Relaxed crystal structures

Rb2HfSi3O9 (P63/m), relaxed in r2SCAN:
{"group": "P6_3/m", "cell": {"a": 7.051, "c": 10.219}, "sites": [["Rb", "4f", "1/3", "2/3", 0.059], ["Hf", "2b", 0, 0, 0], ["Si", "6h", 0.3864, 0.2502, 0.25], ["O", "6h", 0.4952, 0.0907, 0.25], ["O", "12i", 0.256, 0.2215, 0.1166]]}

CsRbSi4O9 (P63), relaxed in r2SCAN:
{"group": "P6_3", "cell": {"a": 6.834, "c": 9.586}, "sites": [["Cs", "2b", "1/3", "2/3", 0.06], ["Rb", "2b", "1/3", "2/3", 0.4379], ["Si", "2a", 0, 0, -0.0033], ["Si", "6c", 0.3685, 0.22, 0.2478], ["O", "6c", 0.5091, 0.0813, 0.2496], ["O", "6c", 0.2374, 0.1824, 0.1036], ["O", "6c", 0.2333, 0.1862, 0.3897]]}

ZnSi(BO3)2 (R-3), relaxed in HSEsol:
{"group": "R-3", "cell": {"a": 4.469, "c": 13.95}, "sites": [["Zn", "3a", 0, 0, 0], ["Si", "3b", 0, 0, 0.5], ["B", "6c", 0, 0, 0.239], ["O", "18f", 0.286, -0.037, 0.2412]]}

K2Si4O9 (P63/m), relaxed in HSEsol:
{"group": "P6_3/m", "cell": {"a": 6.573, "c": 9.493}, "sites": [["K", "4f", "1/3", "2/3", 0.0568], ["Si", "2b", 0, 0, 0], ["Si", "6h", 0.3647, 0.2345, 0.25], ["O", "6h", 0.4903, 0.073, 0.25], ["O", "12i", 0.2311, 0.2108, 0.106]]}

Fr2Si4O9 (P63/m), relaxed in HSEsol:
{"group": "P6_3/m", "cell": {"a": 6.923, "c": 9.611}, "sites": [["Fr", "4f", "1/3", "2/3", 0.0616], ["Si", "2b", 0, 0, 0], ["Si", "6h", 0.3701, 0.2083, 0.25], ["O", "6h", 0.5227, 0.0859, 0.25], ["O", "12i", 0.2372, 0.162, 0.1075]]}
